Relaxed surfaces of VAlFe14 (Pm-3m)

Miller indices refer to the conventional cell with roughly a = 5.8 Å. A slab's termination, or an adsorbate's site, needn't be the most stable one. Unless it was free, the lattice is the bulk crystal's, which may come from another functional.

A (110) slab (3 Al, 42 Fe and 3 V atoms, net moment 101.9 μB), relaxed in r2SCAN with the first 16 atoms held:
48
Lattice="5.7435 0 0 0 8.1225 0 0 0 24.7267" pbc="T T F"
Fe 1.426 4.061 11.341
Fe 4.317 4.061 11.341
Fe 1.426 0 11.368
Fe 4.317 0 11.368
Fe 0 2.031 11.355
Fe 2.872 2.031 11.355
Fe 0 6.092 11.355
Fe 2.872 6.092 11.355
V 0 0 13.385
Fe 2.872 0 13.385
Fe 1.426 2.017 13.385
Fe 4.317 2.017 13.385
Fe 0 4.061 13.385
Al 2.872 4.061 13.385
Fe 1.426 6.105 13.385
Fe 4.317 6.105 13.385
Fe 1.379 0 7.26
Fe 4.364 0 7.26
Fe 0 2.042 7.284
Fe 1.486 4.061 7.301
Fe 4.258 4.061 7.301
Fe 0 6.081 7.284
Fe 2.872 1.994 7.382
Fe 2.872 6.128 7.382
Fe 0 0 9.313
Al 2.872 0 9.312
Fe 1.423 2.04 9.324
Fe 4.321 2.04 9.324
V 0 4.061 9.293
Fe 2.872 4.061 9.326
Fe 1.423 6.082 9.324
Fe 4.321 6.082 9.324
Fe 0 2.027 15.415
Fe 2.872 2.055 15.385
Fe 1.408 4.061 15.437
Fe 4.336 4.061 15.437
Fe 0 6.096 15.415
Fe 2.872 6.068 15.385
Fe 1.45 0 15.452
Fe 4.293 0 15.452
Fe 1.445 2.052 17.358
Fe 4.299 2.052 17.358
Fe 2.872 4.061 17.425
Fe 1.445 6.071 17.358
Fe 4.299 6.071 17.358
Fe 0 0 17.468
V 0 4.061 17.51
Al 2.872 0 17.686

A (100) slab (2 Al, 28 Fe and 2 V atoms, net moment 70.6 μB), relaxed in r2SCAN with the first 16 atoms held:
32
Lattice="5.7435 0 0 0 5.7435 0 0 0 24.6016" pbc="T T F"
Fe 1.426 1.426 10.133
Fe 4.317 1.426 10.133
Fe 1.426 4.317 10.133
Fe 4.317 4.317 10.133
Fe 0 0 11.578
Fe 2.872 0 11.578
Fe 0 2.872 11.578
Al 2.872 2.872 11.578
Fe 1.426 1.426 13.023
Fe 4.317 1.426 13.023
Fe 1.426 4.317 13.023
Fe 4.317 4.317 13.023
V 0 0 14.45
Fe 2.872 0 14.45
Fe 0 2.872 14.45
Fe 2.872 2.872 14.45
Fe 1.495 1.495 7.292
Fe 4.248 1.495 7.292
Fe 1.495 4.248 7.292
Fe 4.248 4.248 7.292
V 0 0 8.631
Fe 2.872 0 8.659
Fe 0 2.872 8.659
Fe 2.872 2.872 8.736
Fe 1.437 1.437 15.901
Fe 4.306 1.437 15.901
Fe 1.437 4.306 15.901
Fe 4.306 4.306 15.901
Fe 0 0 17.226
Fe 2.872 0 17.226
Fe 0 2.872 17.226
Al 2.872 2.872 17.355

A (211) slab (5 Al, 70 Fe and 5 V atoms, net moment 172 μB), relaxed in r2SCAN with the first 32 atoms held:
80
Lattice="8.1225 0 0 0 9.948 0 0 0 25.1349" pbc="T T F"
Fe 0 0 10.805
V 4.061 0 10.805
Fe 0 2.493 10.789
Fe 4.061 2.47 10.805
Fe 0 4.974 10.805
Al 4.061 4.974 10.805
Fe 0 7.456 10.821
Fe 4.061 7.478 10.805
Fe 2.044 0.823 11.97
Fe 6.078 0.823 11.97
Fe 2.031 3.316 11.977
Fe 6.092 3.316 11.977
Fe 2.017 5.809 11.985
Fe 6.105 5.809 11.985
Fe 2.031 8.29 11.977
Fe 6.092 8.29 11.977
Al 0 1.658 13.15
Fe 4.061 1.658 13.15
Fe 0 4.162 13.15
V 0 6.632 13.15
Fe 4.061 6.632 13.15
Fe 0 9.102 13.15
Fe 4.061 9.125 13.134
Fe 4.061 4.14 13.165
Fe 2.031 0 14.322
Fe 6.092 0 14.322
Fe 2.044 2.493 14.33
Fe 6.078 2.493 14.33
Fe 2.031 4.974 14.322
Fe 6.092 4.974 14.322
Fe 2.017 7.456 14.314
Fe 6.105 7.456 14.314
Fe 2.136 2.318 7.366
Fe 5.986 2.318 7.366
Fe 2.108 4.829 7.394
Fe 6.015 4.829 7.394
Fe 2.111 7.277 7.364
Fe 6.011 7.277 7.364
Fe 2.019 9.815 7.393
Fe 6.104 9.815 7.393
Fe 0 0.871 8.444
Fe 4.061 0.852 8.409
V 0 3.298 8.358
Fe 0 5.802 8.425
Fe 4.061 5.869 8.435
Al 0 8.324 8.359
Fe 4.061 8.31 8.418
Fe 4.061 3.363 8.513
Fe 2.029 1.652 9.634
Fe 6.094 1.652 9.634
Fe 2.008 4.129 9.634
Fe 6.115 4.129 9.634
Fe 2.028 6.62 9.648
Fe 6.094 6.62 9.648
Fe 2.032 9.111 9.635
Fe 6.091 9.111 9.635
Fe 0 0.829 15.543
Fe 4.061 0.855 15.48
Fe 0 3.308 15.475
V 4.061 3.323 15.514
Fe 0 5.817 15.482
Fe 4.061 5.787 15.493
Fe 0 8.302 15.492
Al 4.061 8.302 15.482
Fe 2.048 1.636 16.705
Fe 6.074 1.636 16.705
Fe 2.016 4.102 16.731
Fe 6.107 4.102 16.731
Fe 2.069 6.625 16.693
Fe 6.054 6.625 16.693
Fe 2.002 9.088 16.716
Fe 6.12 9.088 16.716
Fe 4.061 0.082 17.694
Fe 0 2.631 17.742
Fe 0 7.611 17.712
V 0 0.157 17.791
Fe 4.061 2.604 17.775
Fe 4.061 5.121 17.775
Al 0 5.118 17.864
Fe 4.061 7.578 17.888

A (210) slab (4 Al, 56 Fe and 4 V atoms, net moment 138.7 μB), relaxed in r2SCAN with the first 28 atoms held:
64
Lattice="5.7435 0 0 0 12.8429 0 0 0 24.8172" pbc="T T F"
Fe 0 1.284 10.478
Al 2.872 1.284 10.478
Fe 0 7.706 10.478
Fe 2.872 7.706 10.478
Fe 1.426 3.224 11.124
Fe 4.317 3.224 11.124
Fe 1.426 9.636 11.107
Fe 4.317 9.636 11.107
V 0 5.137 11.762
Fe 2.872 5.137 11.762
Fe 0 11.559 11.762
Fe 2.872 11.559 11.762
Fe 1.426 0.638 12.417
Fe 4.317 0.638 12.417
Fe 1.426 7.051 12.4
Fe 4.317 7.051 12.4
Fe 0 2.569 13.046
Fe 2.872 2.569 13.046
Fe 0 8.99 13.046
Al 2.872 8.99 13.046
Fe 1.426 4.499 13.676
Fe 4.317 4.499 13.676
Fe 1.426 10.929 13.693
Fe 4.317 10.929 13.693
V 0 0 14.331
Fe 2.872 0 14.331
Fe 0 6.421 14.331
Fe 2.872 6.421 14.331
Fe 1.471 10.892 7.367
Fe 4.273 10.892 7.367
Al 2.872 6.308 7.919
Fe 0 12.818 7.93
Fe 0 6.355 8.033
Fe 2.872 12.824 8.014
Fe 1.399 1.928 8.519
Fe 4.345 1.928 8.519
Fe 1.444 8.324 8.506
Fe 4.3 8.324 8.506
Fe 2.872 3.832 9.227
Fe 0 3.87 9.155
V 0 10.236 9.175
Fe 2.872 10.245 9.199
Fe 1.432 5.769 9.849
Fe 4.312 5.769 9.849
Fe 1.425 12.183 9.849
Fe 4.319 12.183 9.849
Fe 1.435 1.928 14.971
Fe 4.309 1.928 14.971
Fe 1.405 8.338 14.983
Fe 4.338 8.338 14.983
Fe 2.872 10.26 15.549
Fe 0 3.862 15.615
Fe 0 10.293 15.622
Al 2.872 3.837 15.751
Fe 1.432 5.847 16.221
Fe 4.312 5.847 16.221
Fe 1.462 12.196 16.302
Fe 4.281 12.196 16.302
Fe 0 1.324 16.794
Fe 2.872 1.304 16.782
V 0 7.734 16.937
Fe 2.872 7.766 16.871
Fe 1.474 9.737 17.423
Fe 4.269 9.737 17.423

A (210) slab (4 Al, 56 Fe and 4 V atoms, net moment 138.8 μB), relaxed in r2SCAN with the first 24 atoms held:
64
Lattice="5.7435 0 0 0 12.8429 0 0 0 24.1964" pbc="T T F"
Fe 0 0 10.495
Fe 2.872 0 10.495
Fe 0 6.421 10.495
Al 2.872 6.421 10.495
Fe 1.426 1.931 11.124
Fe 4.317 1.931 11.124
Fe 1.426 8.361 11.141
Fe 4.317 8.361 11.141
Fe 0 3.853 11.779
Fe 2.872 3.853 11.779
V 0 10.274 11.779
Fe 2.872 10.274 11.779
Fe 1.426 5.775 12.434
Fe 4.317 5.775 12.434
Fe 1.426 12.188 12.417
Fe 4.317 12.188 12.417
Fe 0 1.284 13.064
Al 2.872 1.284 13.064
Fe 0 7.706 13.064
Fe 2.872 7.706 13.064
Fe 1.426 3.224 13.71
Fe 4.317 3.224 13.71
Fe 1.426 9.636 13.693
Fe 4.317 9.636 13.693
Fe 1.463 3.171 7.378
Fe 4.281 3.171 7.378
Fe 1.391 9.477 7.423
Fe 4.353 9.477 7.423
Al 2.872 11.514 7.77
Fe 0 5.11 7.921
Fe 0 11.486 7.933
Fe 2.872 5.114 7.995
Fe 1.459 0.643 8.532
Fe 4.285 0.643 8.532
Fe 1.394 7.076 8.515
Fe 4.349 7.076 8.515
V 0 2.531 9.194
Fe 2.872 2.556 9.217
Fe 0 8.963 9.236
Fe 2.872 8.961 9.23
Fe 1.442 10.923 9.843
Fe 4.302 10.923 9.843
Fe 1.422 4.483 9.854
Fe 4.321 4.483 9.854
Fe 0 11.565 14.35
Fe 2.872 11.585 14.319
V 0 5.134 14.359
Fe 2.872 5.131 14.351
Fe 1.388 0.658 14.995
Fe 4.355 0.658 14.995
Fe 1.434 7.078 14.98
Fe 4.309 7.078 14.98
Fe 2.872 2.549 15.612
Fe 0 9.021 15.644
Fe 0 2.563 15.695
Al 2.872 8.994 15.767
Fe 1.442 11.031 16.241
Fe 4.301 11.031 16.241
Fe 1.461 4.509 16.276
Fe 4.283 4.509 16.276
Fe 2.872 0.146 16.75
Fe 2.872 6.445 16.78
Fe 0 6.463 16.799
V 0 0.047 16.905

A (211) slab (5 Al, 70 Fe and 5 V atoms, net moment 172.1 μB), relaxed in r2SCAN:
80
Lattice="8.1225 0 0 0 9.948 0 0 0 26.2995" pbc="T T F"
Fe 2.066 2.337 7.423
Fe 2.113 4.854 7.437
Fe 2.027 7.29 7.442
Fe 1.954 9.821 7.438
Al 7.961 8.253 8.274
Fe 4.036 0.832 8.442
V 8.055 3.257 8.402
Fe 4.138 5.836 8.394
Fe 4.076 8.287 8.441
Fe 8.062 0.8 8.511
Fe 4.093 3.33 8.526
Fe 0.059 5.758 8.505
Fe 6.06 1.734 9.599
Fe 2.02 4.088 9.642
Fe 6.15 4.23 9.595
Fe 6.124 6.71 9.603
Fe 1.991 9.07 9.645
Fe 6.086 9.225 9.58
Fe 2.007 1.62 9.651
Fe 2.098 6.58 9.682
V 4.064 0.007 10.778
Fe 8.099 0.018 10.824
Fe 4.054 2.474 10.808
Fe 8.101 2.5 10.761
Fe 0.01 4.976 10.794
Al 4.077 4.98 10.794
Fe 0.011 7.475 10.774
Fe 4.093 7.492 10.794
Fe 2.037 0.81 11.982
Fe 6.058 0.827 11.975
Fe 2.022 3.306 11.99
Fe 6.092 3.324 11.979
Fe 2.034 5.796 12.01
Fe 6.123 5.819 11.981
Fe 2.04 8.284 11.98
Fe 6.102 8.297 11.973
Fe 4.051 1.658 13.15
Al 8.108 1.658 13.15
V 0.011 6.632 13.15
Fe 4.082 6.632 13.15
Fe 0.003 9.1 13.149
Fe 4.068 9.125 13.136
Fe 4.068 4.139 13.164
Fe 0.003 4.164 13.15
Fe 2.022 0.01 14.31
Fe 2.037 2.506 14.317
Fe 6.058 2.489 14.324
Fe 2.04 4.98 14.32
Fe 6.102 4.967 14.327
Fe 6.123 7.445 14.319
Fe 2.034 7.468 14.289
Fe 6.092 9.941 14.32
Fe 4.054 0.842 15.491
Fe 8.101 0.816 15.538
V 4.064 3.309 15.521
Fe 8.099 3.298 15.476
Fe 0.011 5.789 15.525
Fe 4.093 5.772 15.506
Fe 0.01 8.288 15.506
Al 4.077 8.284 15.505
Fe 2.007 1.696 16.649
Fe 2.098 6.684 16.618
Fe 6.06 1.582 16.7
Fe 6.086 4.039 16.719
Fe 1.991 4.194 16.654
Fe 6.124 6.554 16.697
Fe 6.15 9.034 16.704
Fe 2.02 9.176 16.658
Fe 8.062 2.516 17.788
Fe 0.059 7.506 17.794
Fe 4.093 9.934 17.774
V 8.055 0.059 17.897
Fe 4.036 2.484 17.857
Fe 4.076 4.977 17.858
Fe 4.138 7.428 17.905
Al 7.961 5.011 18.026
Fe 2.066 0.979 18.876
Fe 1.954 3.443 18.862
Fe 2.027 5.974 18.857
Fe 2.113 8.41 18.863

A (111) slab (4 Al, 56 Fe and 4 V atoms, net moment 136.5 μB), relaxed in r2SCAN with the first 24 atoms held:
64
Lattice="8.1225 0 0 4.0613 7.0343 0 0 0 27.0005" pbc="T T F"
Fe 2.031 1.172 11.431
Fe 6.092 1.172 11.431
Fe 4.061 4.69 11.431
Al 8.123 4.69 11.431
Fe 4.061 2.345 12.243
Fe 8.123 2.329 12.265
Fe 6.078 5.87 12.265
Fe 10.167 5.87 12.265
V 0 0 13.089
Fe 4.061 0 13.089
Fe 2.031 3.517 13.089
Fe 6.092 3.517 13.089
Fe 2.017 1.165 13.912
Fe 6.105 1.165 13.912
Fe 4.061 4.705 13.912
Fe 8.123 4.69 13.934
Al 4.061 2.345 14.747
Fe 8.123 2.345 14.747
Fe 6.092 5.862 14.747
Fe 10.153 5.862 14.747
Fe 0 0 15.559
Fe 6.105 3.525 15.581
Fe 10.14 3.525 15.581
Fe 8.123 7.019 15.581
Fe 4.061 2.345 7.397
Fe 8.123 2.413 7.425
Fe 6.151 5.828 7.425
Fe 10.094 5.828 7.425
Al 0 0 8.138
Fe 6.104 3.524 8.171
Fe 10.141 3.524 8.171
Fe 8.123 7.02 8.171
Fe 2.046 1.181 8.821
Fe 6.076 1.181 8.821
Fe 4.061 4.671 8.821
Fe 8.123 4.69 8.839
V 4.061 2.345 9.761
Fe 8.123 2.333 9.784
Fe 6.081 5.868 9.784
Fe 10.164 5.868 9.784
Fe 0 0 10.644
Fe 4.061 0.027 10.616
Fe 2.054 3.504 10.616
Fe 6.069 3.504 10.616
Fe 2.058 1.188 16.391
Fe 6.065 1.188 16.391
Fe 4.061 4.658 16.391
V 8.123 4.69 16.42
Fe 8.123 2.327 17.219
Fe 6.077 5.871 17.219
Fe 10.168 5.871 17.219
Fe 4.061 2.345 17.286
Fe 6.096 3.52 18.143
Fe 10.149 3.52 18.143
Fe 8.123 7.029 18.143
Al 0 0 18.22
Fe 2.083 1.203 18.831
Fe 6.039 1.203 18.831
Fe 4.061 4.629 18.831
Fe 8.123 4.69 18.799
Fe 8.123 2.343 19.558
Fe 6.09 5.863 19.558
Fe 10.155 5.863 19.558
V 4.061 2.345 19.741
